Relaxed surfaces of KGaGeSe4 (Pnnm)

Miller indices refer to the conventional cell with roughly a = 6.2 Å, b = 11.3 Å, c = 11.3 Å. A slab's termination, or an adsorbate's site, needn't be the most stable one. Unless it was free, the lattice is the bulk crystal's, which may come from another functional.

A (011) slab (8 Ga, 8 Ge, 8 K and 32 Se atoms), relaxed in r2SCAN+rVV10:
56
Lattice="6.2059 0 0 0 16.1814 0 0 0 30.3087" pbc="T T F"
Se 4.494 0.731 7.735
Se 1.336 3.224 7.745
Se 4.815 8.822 7.735
Se 1.767 11.315 7.745
Ge 6.044 1.934 9.031
Ge 3.265 10.025 9.031
Ga 2.941 2.014 9.066
K 0.006 6.022 9.123
Ga 0.162 10.105 9.066
K 3.097 14.112 9.123
Se 1.368 0.651 10.321
Se 4.569 3.271 10.341
Se 1.735 8.741 10.321
Se 4.74 11.362 10.341
Se 1.55 4.754 11.862
Se 4.773 7.34 11.869
Se 1.553 12.844 11.862
Se 4.536 15.43 11.869
K 6.178 1.999 13.095
Ga 3.182 6.004 13.113
K 3.131 10.09 13.095
Ga 6.127 14.095 13.113
Ge 0.077 6.075 13.185
Ge 3.026 14.165 13.185
Se 4.77 4.76 14.447
Se 1.636 7.331 14.435
Se 4.539 12.851 14.447
Se 1.467 15.422 14.435
Se 4.739 0.679 15.874
Se 1.667 3.25 15.862
Se 4.57 8.769 15.874
Se 1.436 11.341 15.862
Ge 3.18 1.935 17.123
Ge 6.129 10.026 17.123
Ga 0.079 2.006 17.196
K 3.075 6.011 17.214
Ga 3.024 10.096 17.196
K 0.028 14.101 17.214
Se 1.67 0.67 18.44
Se 4.653 3.257 18.447
Se 1.433 8.761 18.44
Se 4.656 11.347 18.447
Se 1.466 4.739 19.968
Se 4.47 7.359 19.988
Se 1.637 12.83 19.968
Se 4.838 15.45 19.988
K 3.109 1.988 21.185
Ga 6.044 5.996 21.243
K 6.2 10.079 21.185
Ga 3.264 14.086 21.243
Ge 2.941 6.076 21.278
Ge 0.162 14.167 21.278
Se 4.439 4.786 22.564
Se 1.391 7.279 22.573
Se 4.87 12.876 22.564
Se 1.712 15.369 22.573

A (131) slab (16 Ga, 16 Ge, 16 K and 64 Se atoms), relaxed in r2SCAN+rVV10:
112
Lattice="13.0291 0 0 4.1613 19.9643 0 0 0 26.6735" pbc="T T F"
K 14.505 12.57 8.095
Se 6.948 17.582 8.063
Se 11.295 7.807 8.153
Se 3.663 14.995 8.171
Se 13.502 17.457 8.233
Se 4.795 7.754 8.303
Se 7.885 5.036 8.401
Ga 13.575 7.188 8.424
Se 10.063 15.07 8.362
Ge 9.176 17.076 8.351
Se 2.675 1.642 8.54
Se 1.442 5.159 8.533
Ga 7.113 7.105 8.598
Se 11.318 11.729 8.65
Ge 15.715 16.925 8.578
Se 9.297 1.609 8.658
Se 4.836 11.731 8.75
K 4.761 4.215 8.938
Se 10.12 19.068 9.039
Se 14.443 9.311 9.148
K 11.089 4.509 9.24
Se 7.966 9.253 9.178
Se 16.679 18.925 9.196
Ga 7.728 19.529 9.31
Ge 12.091 9.638 9.416
K 6.766 14.481 9.404
Ga 14.294 19.467 9.391
Ge 5.641 9.625 9.465
Ge 2.051 1.774 10.811
Ge 8.617 1.701 10.92
Ga 10.658 11.895 10.959
K 2.963 7.023 11.133
Ga 4.159 11.842 11.078
K 11.653 16.798 11.084
Se 6.291 2.09 11.19
Se 12.774 2.131 11.191
Se 8.303 12.254 11.391
Se 14.827 12.293 11.388
Se 6.983 19.631 11.604
Se 12.838 6.165 11.737
Se 11.422 9.706 11.685
Se 13.532 19.556 11.695
Se 6.303 6.166 11.805
Se 4.967 9.684 11.755
Se 8.413 16.166 11.926
Se 14.922 16.266 11.936
Se 9.506 3.538 12.138
Se 2.984 3.574 12.063
Se 11.514 13.706 12.317
Se 5.009 13.777 12.26
Ga 7.158 3.991 12.399
Ga 13.651 3.998 12.448
K 8.214 8.991 12.525
Ge 15.72 14.142 12.576
K 16.78 19.044 12.648
Ge 9.191 14.04 12.673
K 4.572 1.261 14.026
Ge 12.161 6.264 14
Ge 5.632 6.163 14.098
K 13.137 11.314 14.148
Ga 7.701 16.307 14.225
Ga 14.193 16.313 14.274
Se 3.314 6.528 14.414
Se 9.837 6.599 14.357
Se 11.845 16.767 14.536
Se 5.338 16.73 14.61
Se 6.43 4.038 14.737
Se 12.939 4.139 14.748
Se 3.355 10.621 14.919
Se 8.514 14.14 14.936
Se 15.049 14.139 14.868
Se 7.82 0.749 14.979
Se 9.93 10.599 14.988
Se 1.34 0.674 15.069
Se 6.524 8.012 15.285
Se 13.049 8.05 15.282
K 5.36 13.282 15.54
Se 8.577 18.173 15.483
Se 15.061 18.214 15.484
K 9.698 3.506 15.589
Ga 4.164 8.462 15.596
Ga 10.694 8.41 15.714
Ge 12.734 18.604 15.753
Ge 6.271 18.531 15.862
Ge 2.681 10.68 17.208
Ga 7.058 0.838 17.282
K 1.557 5.824 17.269
Ge 9.261 10.667 17.257
Ga 0.595 0.776 17.364
K 10.263 15.795 17.433
Se 4.673 1.379 17.478
Se 6.909 10.994 17.526
Se 13.386 11.052 17.495
Se 11.231 1.236 17.635
K 3.561 16.09 17.735
Se 3.487 8.574 17.924
Se 10.034 8.575 18.024
Se 12.055 18.695 18.015
Ge 5.637 3.38 18.095
Ga 14.239 13.2 18.076
Se 6.881 15.146 18.141
Se 5.648 18.663 18.134
Ga 7.777 13.116 18.249
Ge 12.175 3.228 18.322
Se 11.288 5.234 18.311
Se 13.466 15.268 18.273
Se 7.85 2.847 18.44
Se 3.527 12.551 18.37
Se 4.659 5.309 18.503
Se 10.057 12.498 18.52
Se 1.375 2.723 18.61
K 6.847 7.735 18.579

A (012) slab (8 Ga, 8 Ge, 8 K and 32 Se atoms), relaxed in r2SCAN+rVV10 with the first 24 atoms held:
56
Lattice="6.2059 0 0 0 25.5658 0 0 0 29.0852" pbc="T T F"
Se 1.634 11.847 12.806
Se 4.658 24.6 12.791
Se 4.536 3.369 12.925
Se 1.433 16.105 12.901
K 0 6.375 13.245
K 0 19.14 13.28
Se 4.773 9.41 13.624
Se 1.67 22.146 13.6
Se 1.548 0.915 13.734
Se 4.572 13.668 13.719
Ga 6.125 2.498 14.527
Ge 6.127 15.256 14.515
Ge 3.024 2.584 14.571
Ga 3.022 15.342 14.558
Se 1.469 4.172 15.367
Se 4.651 16.925 15.351
Se 1.67 8.43 15.461
Se 4.773 21.26 15.485
K 3.103 11.465 15.84
K 3.103 24.266 15.806
Se 4.536 1.735 16.184
Se 1.433 14.471 16.161
Se 4.737 5.993 16.279
Se 1.555 18.806 16.294
Se 1.248 5.797 7.758
K 6.105 8.757 8.445
Se 4.41 3.419 8.48
Ge 5.959 4.939 9.384
Ga 2.858 5.032 9.387
Se 4.483 6.598 10.253
Se 1.696 23.727 10.324
Se 4.802 11.066 10.387
K 3.095 1.224 10.768
Se 1.293 4.13 10.993
Se 4.753 21.37 11.114
Se 1.583 8.589 11.191
Ga 3.198 10.22 11.981
Ge 0.093 10.261 12.037
Ge 3.195 22.918 11.956
Ga 0.09 23.02 11.975
Ge 3.196 7.579 17.048
Ga 0.095 7.62 17.105
Ga 3.193 20.386 17.11
Ge 0.092 20.488 17.129
Se 4.686 9.251 17.894
Se 1.65 22.036 17.971
Se 4.396 13.71 18.093
K 6.198 16.616 18.317
Se 1.699 6.774 18.699
Se 1.38 11.242 18.832
Se 4.799 19.679 18.761
Ga 5.961 12.808 19.698
Ge 2.856 12.901 19.702
K 3.002 9.083 20.641
Se 1.307 14.421 20.605
Se 4.351 12.043 21.327

A (011) slab (8 Ga, 8 Ge, 8 K and 32 Se atoms), relaxed in r2SCAN+rVV10:
56
Lattice="6.2059 0 0 0 16.1814 0 0 0 30.2516" pbc="T T F"
Se 1.661 4.815 7.746
Se 1.442 12.905 7.746
Se 4.659 7.323 7.762
Se 4.65 15.414 7.762
Ga 0.027 6.012 9.034
Ga 3.076 14.103 9.034
K 3.075 2.007 9.071
Ge 3.132 6.1 9.074
K 0.028 10.098 9.071
Ge 6.177 14.191 9.074
Se 4.622 4.746 10.337
Se 1.576 7.357 10.347
Se 4.687 12.837 10.337
Se 1.527 15.448 10.347
Se 4.568 0.696 11.811
Se 1.441 3.265 11.804
Se 4.741 8.787 11.811
Se 1.662 11.355 11.804
Ga 3.025 2.019 13.142
Ge 6.129 1.95 13.064
K 0.024 6.034 13.096
Ge 3.18 10.041 13.064
Ga 0.078 10.11 13.142
K 3.079 14.125 13.096
Se 1.431 0.689 14.385
Se 4.657 3.275 14.383
Se 1.672 8.78 14.385
Se 4.652 11.366 14.383
Se 1.549 4.755 15.869
Se 4.775 7.341 15.867
Se 1.554 12.846 15.869
Se 4.534 15.432 15.867
Ga 3.181 6.011 17.109
Ga 6.128 14.102 17.109
K 6.182 1.996 17.156
Ge 0.077 6.08 17.188
K 3.127 10.087 17.156
Ge 3.026 14.17 17.188
Se 4.765 4.765 18.448
Se 1.638 7.334 18.441
Se 4.544 12.856 18.448
Se 1.465 15.425 18.441
Se 4.63 0.673 19.905
Se 1.584 3.284 19.915
Se 4.679 8.764 19.905
Se 1.519 11.375 19.915
Ge 3.074 1.93 21.178
Ga 6.179 2.018 21.217
K 3.131 6.023 21.18
Ge 0.029 10.021 21.178
Ga 3.13 10.109 21.217
K 6.178 14.114 21.18
Se 1.547 0.707 22.49
Se 4.545 3.216 22.506
Se 1.556 8.798 22.49
Se 4.764 11.306 22.506

A (112) slab (12 Ga, 12 Ge, 12 K and 48 Se atoms), relaxed in r2SCAN+rVV10:
84
Lattice="13.004 0 0 5.9232 15.8181 0 0 0 26.2433" pbc="T T F"
Se 14.336 11.681 7.423
Se 7.965 11.472 7.702
Se 11.366 9.016 7.815
Se 4.686 8.935 7.939
Se 9.733 5.679 8.077
Se 3.17 5.457 8.221
Se 13.164 2.867 8.54
Se 6.694 2.965 8.483
Ge 12.629 10.829 8.472
Ga 6.091 10.76 8.611
Ga 8.987 3.678 8.652
Ge 2.381 3.488 8.75
K 6.533 6.332 8.997
K 12.835 6.211 9.069
K 9.339 13.883 9.263
K 15.823 13.936 9.321
Se 3.327 1.656 9.822
Se 9.832 1.715 9.757
Se 12.679 14.999 9.777
Ga 10.48 9.336 10.043
Se 6.122 14.795 9.956
Ge 7.477 1.421 10.063
Ge 3.907 9.23 10.137
Ga 0.917 1.26 10.18
Se 11.512 11.541 10.403
Se 14.616 8.856 10.543
Se 8.172 8.973 10.526
Se 4.75 11.425 10.528
Se 4.846 7.668 11.68
Se 11.386 7.759 11.678
Se 8.26 5.195 11.809
Se 14.636 5.041 11.909
Ge 9.088 7.402 12.083
Ga 12.036 15.319 12.086
Ga 15.529 7.275 12.162
Ge 18.478 15.201 12.207
Se 6.832 1.789 12.323
Se 13.277 1.624 12.478
Se 16.14 14.931 12.532
Se 9.652 14.987 12.452
K 10.05 2.544 13.031
K 3.582 2.55 13.086
K 6.461 10.283 13.157
K 12.996 10.29 13.213
Se 12.829 13.721 13.711
Se 9.77 11.21 13.765
Se 6.314 13.665 13.791
Se 16.215 11.044 13.92
Ge 10.492 13.451 14.036
Ga 7.518 5.559 14.082
Ge 13.959 5.432 14.16
Ga 16.933 13.333 14.157
Se 8.411 7.793 14.334
Se 14.787 7.638 14.434
Se 11.661 5.075 14.565
Se 5.197 5.166 14.563
Se 5.293 1.409 15.715
Se 1.871 3.861 15.718
Se 8.43 3.978 15.7
Se 11.534 1.292 15.84
Ge 6.135 3.604 16.106
Ga 9.125 11.574 16.063
Ga 12.566 3.497 16.2
Ge 15.57 11.413 16.181
Se 9.844 13.857 16.288
Se 6.715 11.178 16.421
Se 13.215 11.118 16.486
Se 16.29 13.653 16.466
K 13.147 14.716 16.922
K 6.627 14.769 16.981
K 3.51 6.502 17.246
K 10.212 6.623 17.174
Ge 7.662 9.346 17.493
Ga 3.951 2.074 17.632
Ga 14.06 9.155 17.592
Se 9.883 9.967 17.703
Ge 10.418 2.005 17.771
Se 16.352 9.869 17.76
Se 6.872 7.376 18.022
Se 13.313 7.155 18.166
Se 5.356 3.899 18.304
Se 11.68 3.818 18.428
Se 2.078 1.362 18.541
Se 8.711 1.153 18.82

A (113) slab (16 Ga, 16 Ge, 16 K and 64 Se atoms), relaxed in r2SCAN+rVV10:
112
Lattice="13.004 0 0 -4.1192 19.973 0 0 0 26.6083" pbc="T T F"
K 6.417 1.266 8.077
Se 3.16 6.232 8.103
Se 9.681 6.339 8.133
Se -0.316 9.1 8.196
Se 7.603 16.234 8.186
Se 1.144 16.338 8.189
Se 6.158 8.835 8.299
Ga -1.026 7.017 8.441
Ge -3.159 16.711 8.433
Ga 3.418 16.951 8.42
Se -2.231 18.704 8.366
Se 4.489 18.912 8.392
Ge 5.374 6.799 8.45
Se 9.712 2.399 8.614
Se 7.513 12.175 8.638
Se 1.134 12.378 8.563
Se 3.179 2.155 8.659
K 7.637 19.753 8.918
Se 4.324 14.821 8.996
Se 6.328 4.795 9.141
Se -0.168 4.894 9.131
Se -2.206 14.715 9.072
K 2.796 9.454 9.228
K 9.517 9.521 9.273
Ge 2.003 14.42 9.321
Ga 3.918 4.321 9.379
Ge 10.5 4.517 9.352
Ga 8.421 14.242 9.389
Ge 2.535 2.07 10.934
Ga 9.07 2.246 10.935
Ge 6.847 12.082 10.907
Ga 0.459 12.233 10.865
K -0.609 17.076 11.012
K 5.782 16.916 11.144
Se 0.191 1.777 11.227
Se 4.545 11.686 11.231
Se 6.697 1.862 11.312
Se -1.875 11.785 11.29
Se 9.83 4.413 11.642
Se 1.313 14.387 11.6
Se 3.256 4.193 11.693
Se 7.661 14.182 11.68
Se 4.559 7.676 11.841
Se 11.242 7.852 11.798
Se 2.653 17.833 11.762
Se 9.055 17.694 11.858
Se 7.785 10.269 12.123
Se 1.367 10.371 12.148
Se 3.354 0.247 12.201
Se 9.89 0.313 12.153
K 0.038 4.974 12.521
K 6.563 5.05 12.54
Ga 5.447 9.823 12.505
Ge -0.93 9.96 12.482
Ga -3.145 19.889 12.532
Ge 3.431 19.957 12.457
Ge 3.892 7.649 14.126
Ga 10.519 7.786 14.103
K 2.923 12.635 14.087
K 9.403 12.559 14.068
Ga 1.987 17.694 14.077
Ge 8.415 17.626 14.151
Se -0.392 17.362 14.407
Se 1.594 7.238 14.461
Se 8.181 7.34 14.485
Se 6.076 17.296 14.455
Se 2.792 19.889 14.75
Se 4.724 9.757 14.811
Se -1.597 9.933 14.768
Se -3.811 19.749 14.846
Se 8.304 3.427 14.928
Se -0.294 13.416 14.915
Se 1.648 3.223 15.008
Se 6.135 13.197 14.966
Se 4.837 5.824 15.318
Se 9.269 15.747 15.296
Se 11.42 5.924 15.377
Se 2.771 15.833 15.381
K 10.183 0.693 15.465
K 3.57 0.534 15.596
Ga 2.503 5.377 15.743
Ge 9.119 5.528 15.701
Ga 6.896 15.363 15.673
Ge 0.427 15.539 15.674
Ga 7.545 3.367 17.219
Ga -0.957 13.289 17.23
Ge 0.959 3.189 17.287
K 6.448 8.088 17.336
Ge 5.466 13.093 17.256
K 0.166 8.156 17.381
Se 5.168 2.894 17.536
Se 3.13 12.716 17.477
Se 9.638 12.814 17.467
Se 11.642 2.788 17.613
K 4.21 17.83 17.69
Se -0.217 15.455 17.95
Se 1.828 5.232 18.045
Se 8.453 5.434 17.971
Se 6.254 15.211 17.995
Ga 12.547 0.659 18.188
Ge 6.121 0.899 18.176
Ga 3.987 10.593 18.167
Ge 10.592 10.81 18.158
Se 7.358 18.67 18.216
Se 1.074 18.878 18.242
Se 9.808 8.774 18.31
Se 1.817 1.271 18.419
Se 8.362 1.376 18.422
Se 3.277 8.51 18.413
Se 6.285 11.27 18.475
Se -0.198 11.377 18.506
K 9.549 16.344 18.531

A (103) slab (16 Ga, 16 Ge, 16 K and 64 Se atoms), relaxed in r2SCAN+rVV10:
112
Lattice="11.4277 0 0 0 21.86 0 0 0 28.4868" pbc="T T F"
Se 2.618 10.505 8.217
Se 3.096 21.435 8.217
Ge 2.784 8.317 8.378
Ge 2.929 19.247 8.378
Se 4.611 6.931 8.541
Se 1.103 17.861 8.541
Se 0.972 6.9 8.582
Se 4.742 17.83 8.582
Se 2.888 3.197 8.668
Se 2.826 14.127 8.668
K 0.159 1.101 8.76
K 5.555 12.031 8.76
Ga 2.799 5.485 9.351
Ga 2.915 16.415 9.351
Se 8.37 8.208 9.768
Se 8.771 19.138 9.768
Ga 8.585 6.004 9.925
Ga 8.556 16.934 9.925
Se 6.76 4.45 10.115
Se 10.381 15.38 10.115
Se 8.576 0.867 10.178
Se 10.367 4.416 10.19
K 11.265 9.696 10.172
Se 8.566 11.797 10.178
Se 6.775 15.346 10.19
K 5.876 20.626 10.172
Ge 8.509 3.11 10.936
Ge 8.632 14.04 10.936
Ge 2.941 2.919 11.016
Ge 2.773 13.849 11.016
Se 2.914 5.171 11.747
Se 2.8 16.101 11.747
Se 4.727 1.597 11.818
K 5.746 7.253 11.768
Se 0.987 12.527 11.818
K 11.395 18.183 11.768
Se 1.083 1.68 11.853
Se 4.63 12.61 11.853
Se 2.791 8.905 11.956
Se 2.923 19.835 11.956
Ga 8.635 0.451 12.568
Ga 8.506 11.381 12.568
Ga 2.874 0.286 12.664
Ga 2.84 11.216 12.664
Se 8.562 2.758 13.284
Se 8.579 13.688 13.284
K 0.031 4.485 13.427
Se 8.611 6.478 13.442
Se 10.389 10.073 13.377
K 5.683 15.415 13.427
Se 8.53 17.408 13.442
Se 6.753 21.003 13.377
Se 6.748 10.001 13.459
Se 10.393 20.931 13.459
Ge 8.626 8.73 14.18
Ge 8.516 19.66 14.18
Ge 2.802 8.563 14.307
Ge 2.912 19.493 14.307
Se 4.679 7.292 15.028
Se 2.816 10.815 15.045
Se 1.034 18.222 15.028
Se 2.897 21.745 15.045
K 5.744 1.878 15.06
Se 1.039 7.22 15.11
K 11.397 12.808 15.06
Se 4.675 18.15 15.11
Se 2.848 3.605 15.203
Se 2.865 14.535 15.203
Ga 8.588 6.077 15.823
Ga 8.554 17.007 15.823
Ga 2.921 5.912 15.919
Ga 2.793 16.842 15.919
Se 8.637 8.388 16.531
Se 8.505 19.318 16.531
Se 6.797 4.683 16.634
Se 10.344 15.613 16.634
Se 8.628 1.192 16.74
Se 10.441 4.766 16.669
K 5.681 10.04 16.719
Se 8.514 12.122 16.74
Se 6.701 15.696 16.669
K 0.033 20.97 16.719
Ge 8.655 3.444 17.47
Ge 8.487 14.374 17.47
Ge 2.795 3.254 17.551
Ge 2.919 14.184 17.551
Se 4.653 1.947 18.297
Se 2.862 5.496 18.309
K 0.162 7.597 18.315
Se 1.061 12.877 18.297
Se 2.852 16.426 18.309
K 5.552 18.527 18.315
Se 1.046 1.913 18.372
Se 4.668 12.843 18.372
Ga 2.871 0.359 18.562
Ga 2.842 11.289 18.562
Se 3.057 9.085 18.719
Se 2.656 20.015 18.719
Ga 8.513 0.878 19.136
Ga 8.628 11.808 19.136
K 5.873 5.262 19.726
K 11.269 16.192 19.726
Se 8.602 3.166 19.818
Se 8.54 14.096 19.818
Se 6.817 10.362 19.946
Se 10.456 10.393 19.905
Se 6.686 21.323 19.905
Se 10.324 21.292 19.946
Ge 8.643 8.976 20.108
Ge 8.498 19.906 20.108
Se 8.81 6.788 20.27
Se 8.332 17.718 20.27

A (010) slab (8 Ga, 8 Ge, 8 K and 32 Se atoms), relaxed in r2SCAN+rVV10:
56
Lattice="11.4562 0 0 0 12.4118 0 0 0 26.9877" pbc="T T F"
K 8.612 6.157 8.094
K 2.845 12.363 8.094
Se 11.392 1.435 8.808
Se 5.708 4.724 8.838
Se 0.064 7.641 8.808
Se 5.749 10.93 8.838
Se 1.886 4.479 10.534
Se 9.57 10.685 10.534
Se 7.61 1.496 10.599
Ge 0.065 2.982 10.587
Ga 5.81 3.094 10.611
Se 3.846 7.702 10.599
Ge 11.391 9.188 10.587
Ga 5.646 9.3 10.611
Se 3.972 1.505 10.681
Se 9.71 4.517 10.653
Ga 0.109 6.091 10.677
Ge 5.655 6.194 10.701
Se 7.484 7.711 10.681
Se 1.746 10.723 10.653
Ga 11.347 12.297 10.677
Ge 5.801 12.4 10.701
Se 11.447 1.51 12.452
Se 5.72 4.636 12.481
Se 0.009 7.716 12.452
Se 5.737 10.842 12.481
K 2.859 3.103 13.494
K 8.594 3.103 13.494
K 2.863 9.309 13.494
K 8.597 9.309 13.494
Se 5.72 1.57 14.506
Se 11.447 4.696 14.536
Se 5.737 7.775 14.506
Se 0.009 10.902 14.536
Ge 5.655 0.012 16.286
Ga 0.109 0.115 16.311
Se 9.71 1.689 16.335
Se 3.972 4.701 16.306
Ge 5.801 6.217 16.286
Ga 11.347 6.321 16.311
Se 1.746 7.895 16.335
Se 7.484 10.907 16.306
Ga 5.81 3.112 16.377
Ge 0.065 3.224 16.401
Se 7.61 4.71 16.389
Ga 5.646 9.318 16.377
Ge 11.391 9.43 16.401
Se 3.846 10.916 16.389
Se 1.886 1.727 16.454
Se 9.57 7.932 16.454
Se 5.708 1.482 18.149
Se 5.749 7.688 18.149
Se 11.392 4.771 18.18
Se 0.064 10.977 18.18
K 8.612 0.048 18.894
K 2.845 6.254 18.894

A (001) slab (4 Ga, 4 Ge, 4 K and 16 Se atoms), relaxed in r2SCAN+rVV10:
28
Lattice="6.2059 0 0 0 11.4277 0 0 0 26.9776" pbc="T T F"
K 3.103 5.714 8.126
Se 1.736 2.814 8.818
Se 4.47 8.614 8.818
Se 4.777 1.005 10.521
Se 1.429 10.422 10.521
Ga 0.134 2.837 10.623
Ga 6.072 8.591 10.623
Ge 3.235 2.772 10.653
Se 4.725 4.639 10.698
Se 1.48 6.789 10.698
Ge 2.97 8.656 10.653
Se 1.708 2.802 12.462
Se 4.498 8.626 12.462
K 0 0 13.447
K 3.103 5.714 13.53
Se 4.811 2.912 14.515
Se 1.395 8.516 14.515
Se 1.622 1.075 16.279
Ge 0.133 2.942 16.325
Ge 6.073 8.485 16.325
Se 4.583 10.352 16.279
Ga 3.236 2.877 16.355
Ga 2.969 8.551 16.355
Se 1.674 4.709 16.457
Se 4.532 6.719 16.457
Se 4.839 2.9 18.16
Se 1.367 8.528 18.16
K 0 0 18.852

A (111) slab (12 Ga, 12 Ge, 12 K and 48 Se atoms), relaxed in r2SCAN+rVV10:
84
Lattice="13.004 0 0 2.9616 12.688 0 0 0 28.8787" pbc="T T F"
Se 11.405 10.034 7.411
Se 9.79 3.62 7.514
Se 3.413 3.489 7.742
Se 5.066 9.895 7.78
K 3.444 0.105 8.269
K 10.012 0.109 8.393
Ge 7.893 3.231 8.516
Se 6.831 1.178 8.639
Se 8.435 7.628 8.615
Ga 1.432 3.178 8.661
Ge 9.693 9.563 8.669
Se 13.215 1.117 8.832
Se 14.743 7.584 8.787
Ga 3.169 9.518 8.83
Se 6.905 4.472 10.205
Se 8.544 10.861 10.239
Se 13.302 4.405 10.381
Se 14.835 10.791 10.414
K 3.621 5.447 10.533
K 10.138 5.445 10.594
Ga 7.524 8.659 10.609
Ga 6.025 2.235 10.686
Ge 12.514 2.206 10.818
Ge 13.975 8.601 10.76
Se 3.679 2.035 11.109
Se 10.185 2.046 11.214
Se 5.222 8.418 11.179
Se 11.678 8.4 11.28
Se 8.439 7.637 12.64
Se 6.866 1.264 12.714
Se 1.898 7.602 12.725
Se 0.37 1.245 12.797
Ge 4.52 1.096 13.122
Ge 6.143 7.435 13.162
Ga 10.999 1.053 13.255
Ga 12.585 7.386 13.309
K 3.516 10.536 13.293
K 10.015 10.554 13.337
Se 5.341 5.231 13.532
Se 6.807 11.554 13.559
Se 11.7 5.17 13.711
Se 13.251 11.487 13.745
Se 3.873 2.169 15.133
Se 5.423 8.485 15.168
Se 10.316 2.102 15.32
Se 11.782 8.425 15.347
K 7.109 3.102 15.541
K 13.607 3.119 15.586
Ga 4.538 6.27 15.569
Ga 6.124 12.603 15.624
Ge 10.98 6.22 15.717
Ge 12.603 12.56 15.757
Se 3.749 12.41 16.082
Se 8.684 6.019 16.239
Se 2.221 6.054 16.153
Se 10.258 12.392 16.164
Se 5.445 5.256 17.599
Se 11.901 5.238 17.699
Se 6.939 11.61 17.664
Se 13.444 11.62 17.769
Ge 3.148 5.055 18.118
Ge 4.609 11.45 18.061
Ga 11.098 11.42 18.193
Ga 9.599 4.997 18.27
K 6.986 8.211 18.285
K 13.502 8.209 18.346
Se 2.288 2.865 18.464
Se 3.821 9.251 18.498
Se 8.579 2.795 18.64
Se 10.219 9.183 18.674
Ga 13.954 4.138 20.049
Se 3.908 12.538 20.047
Se 2.38 6.071 20.092
Ge 7.431 4.093 20.21
Ga 2.687 10.478 20.218
Se 10.292 12.478 20.24
Se 8.689 6.028 20.264
Ge 9.231 10.425 20.363
K 4.149 0.859 20.486
K 10.718 0.862 20.61
Se 12.057 3.761 21.099
Se 13.71 10.166 21.137
Se 7.333 10.036 21.365
Se 5.718 3.622 21.468

A (102) slab (12 Ga, 12 Ge, 12 K and 48 Se atoms), relaxed in r2SCAN+rVV10:
84
Lattice="11.4277 0 0 0 16.8907 0 0 0 28.2995" pbc="T T F"
Se 7.097 0.723 7.475
Se 4.298 9.092 7.532
Se 8.417 13.962 8.497
Se 2.905 5.356 8.682
Se 8.95 10.307 8.818
Ge 7.859 16.165 8.904
Se 2.702 1.655 8.958
K 5.643 3.352 8.964
Ga 3.548 7.652 9.001
K 5.925 11.414 8.981
Ga 8.626 8.171 9.314
Ge 2.844 16.426 9.496
Se 10.415 6.648 9.833
Se 6.808 6.717 9.899
Se 1.024 15.073 9.949
Se 4.647 15.058 9.974
Se 8.541 3.209 10.635
Se 2.944 11.443 10.771
K 11.364 1.341 10.921
Ge 8.642 5.564 10.922
K 0.048 9.729 10.886
Ga 8.576 13.977 10.91
Ge 2.825 5.448 11.026
Ga 2.798 13.817 11.037
Se 8.43 16.417 11.161
Se 2.909 7.796 11.342
Se 4.681 4.343 12.049
Se 6.717 12.848 11.988
Se 10.36 12.83 12.023
Se 1.039 4.313 12.083
Se 8.578 9.359 12.739
Se 2.811 0.748 12.905
Ge 8.508 11.704 13.024
Ga 2.898 3.165 13.142
Ga 8.509 3.294 13.05
K 5.733 7.395 13.111
Ge 2.921 11.58 13.145
K 5.69 15.865 13.17
Se 8.613 5.688 13.303
Se 2.869 13.938 13.446
Se 10.398 2.125 14.063
Se 1.042 10.494 14.106
Se 6.756 2.091 14.194
Se 4.684 10.46 14.236
Se 8.583 15.538 14.853
Se 2.899 6.897 14.997
K 11.404 13.611 15.129
Ge 8.635 1.005 15.154
K 0.019 5.19 15.189
Ga 2.796 9.291 15.249
Ga 8.612 9.42 15.158
Ge 2.794 0.881 15.275
Se 8.524 11.837 15.394
Se 2.864 3.226 15.56
Se 6.753 8.273 16.216
Se 10.395 8.243 16.251
Se 1.003 16.628 16.311
Se 4.646 16.646 16.276
Se 8.623 4.789 16.958
Se 2.716 13.059 17.138
Ge 8.539 7.137 17.273
Ga 8.512 15.659 17.262
K 5.762 2.856 17.414
Ge 2.928 7.021 17.377
K 5.65 11.244 17.378
Ga 2.862 15.499 17.389
Se 8.657 1.142 17.529
Se 2.828 9.376 17.664
Se 10.361 14.418 18.326
Se 1.094 5.868 18.4
Se 6.737 14.403 18.351
Se 4.701 5.937 18.466
Ge 8.558 13.05 18.804
Ga 2.912 4.414 18.986
K 0.211 1.171 19.318
Ga 9.262 4.934 19.299
K 11.357 9.233 19.335
Se 8.416 10.93 19.342
Ge 2.145 13.311 19.395
Se 3.236 2.278 19.481
Se 8.619 7.229 19.617
Se 2.703 15.514 19.802
Se 10.012 3.493 20.767
Se 1.384 11.862 20.825
